Relaxed structures from a DFT study of Si vacancy in VSi2 (P6222)

They can include metastable forms and reference structures, such as a clean host or a free molecule. Learned potentials proposed many of the starting structures, and made any amorphous part.

A periodic cell (Si107V54), relaxed in r2SCAN:
161
Lattice="0 0 12.6521 13.5893 0 0 -6.7947 11.7687 0" pbc="T T T"
V 3.424 1.969 0.996
Si 5.7 3.287 1.046
Si -1.142 4.559 1.046
Si -3.364 11.136 1.048
Si 5.623 0.647 1.077
Si 10.169 0.638 1.054
Si 1.149 0.676 1.074
V -1.128 1.961 1.057
V 7.935 1.963 1.052
Si 10.224 3.284 1.056
Si 3.369 4.528 1.08
Si 7.907 4.564 1.054
V -3.398 5.886 1.051
V 1.135 5.891 1.065
V 5.664 5.885 1.054
Si -1.104 7.206 1.056
Si 3.424 7.199 1.059
Si 7.956 7.208 1.055
Si -3.416 8.486 1.052
Si 1.108 8.484 1.053
Si 5.636 8.488 1.058
V -5.654 9.812 1.065
V -1.126 9.806 1.052
V 3.401 9.81 1.055
Si 1.156 11.133 1.056
Si 5.703 11.143 1.06
Si 1.218 3.243 1.168
V 6.79 0.005 3.164
V 11.329 0.005 3.161
Si 9.059 1.277 3.162
Si 0.127 1.371 3.162
Si 4.402 1.371 3.163
Si 6.782 2.634 3.157
Si 11.336 2.634 3.167
V -0.054 3.949 3.171
V 4.583 3.949 3.154
V 9.059 3.919 3.162
Si 2.265 5.074 3.162
Si -2.267 5.193 3.156
Si 6.796 5.193 3.169
Si 0.007 6.562 3.166
Si 4.523 6.562 3.159
Si 9.059 6.561 3.162
V -2.264 7.846 3.163
V 2.265 7.83 3.162
V 6.794 7.846 3.161
Si -4.53 9.108 3.162
Si 0 9.123 3.163
Si 4.529 9.123 3.162
Si -2.262 10.513 3.155
Si 2.265 10.493 3.162
Si 6.792 10.513 3.169
V -4.53 11.698 3.162
Si 12.495 0.647 5.248
Si 3.311 3.242 5.157
Si 1.161 4.528 5.244
Si 7.95 0.638 5.27
Si 3.381 0.676 5.25
V 1.105 1.969 5.329
V 5.658 1.961 5.267
V 10.184 1.963 5.273
Si -1.17 3.287 5.279
Si 7.895 3.284 5.268
Si 5.672 4.558 5.278
Si 10.212 4.564 5.271
V -1.135 5.885 5.27
V 3.395 5.891 5.26
V 7.928 5.886 5.273
Si -3.426 7.208 5.269
Si 1.106 7.199 5.266
Si 5.633 7.206 5.269
Si -1.106 8.488 5.267
Si 3.422 8.484 5.271
Si 7.946 8.486 5.272
V -3.406 9.812 5.26
V 1.129 9.81 5.27
V 5.655 9.806 5.273
Si -5.695 11.136 5.276
Si -1.174 11.143 5.264
Si 3.373 11.133 5.269
Si 3.372 4.535 7.335
Si 1.111 0.638 7.389
Si 5.636 0.64 7.376
Si 10.166 0.638 7.38
V -1.126 1.962 7.378
V 3.398 1.964 7.383
V 7.929 1.962 7.38
Si 1.157 3.291 7.39
Si 5.684 3.281 7.375
Si 10.218 3.287 7.379
Si -1.157 4.566 7.382
Si 7.899 4.561 7.378
V -3.398 5.886 7.38
V 1.132 5.883 7.371
V 5.66 5.884 7.38
Si -1.107 7.21 7.379
Si 3.419 7.199 7.38
Si 7.952 7.208 7.38
Si -3.424 8.49 7.377
Si 1.107 8.482 7.375
Si 5.634 8.483 7.381
V -1.132 9.81 7.375
V 3.398 9.808 7.38
V 7.926 9.806 7.38
Si -3.369 11.14 7.369
Si 1.159 11.13 7.378
Si 5.685 11.134 7.375
V 2.265 -0.001 9.488
V 6.795 -0.001 9.486
V 11.324 -0.001 9.491
Si -0.002 1.278 9.492
Si 4.531 1.278 9.485
Si 9.059 1.277 9.489
Si 2.265 2.645 9.488
Si 6.793 2.646 9.486
Si 11.326 2.646 9.491
V 0 3.924 9.496
V 4.53 3.924 9.481
V 9.059 3.922 9.488
Si -2.265 5.201 9.489
Si 2.265 5.196 9.488
Si 6.794 5.201 9.488
Si 0.003 6.565 9.488
Si 4.526 6.565 9.489
Si 9.059 6.57 9.488
V -2.265 7.846 9.487
V 2.265 7.844 9.488
V 6.794 7.846 9.489
Si -4.53 9.125 9.488
Si 0.001 9.123 9.487
Si 4.529 9.123 9.49
Si -2.264 10.492 9.487
Si 2.265 10.491 9.488
Si 6.794 10.492 9.49
Si 3.419 0.638 11.588
Si 7.952 0.638 11.597
Si 12.483 0.64 11.601
V 1.131 1.964 11.594
V 5.656 1.962 11.599
V 10.19 1.962 11.598
Si -1.155 3.281 11.602
Si 3.372 3.291 11.587
Si 7.901 3.287 11.598
Si 1.157 4.535 11.642
Si 5.687 4.566 11.594
Si 10.22 4.561 11.598
V -1.13 5.884 11.597
V 3.397 5.883 11.605
V 7.928 5.886 11.596
Si -3.422 7.208 11.597
Si 1.11 7.199 11.597
Si 5.636 7.21 11.598
Si -1.104 8.483 11.596
Si 3.422 8.482 11.601
Si 7.953 8.49 11.599
V -3.396 9.806 11.597
V 1.132 9.808 11.597
V 5.661 9.81 11.601
Si -5.691 11.14 11.608
Si -1.155 11.134 11.602
Si 3.371 11.13 11.599
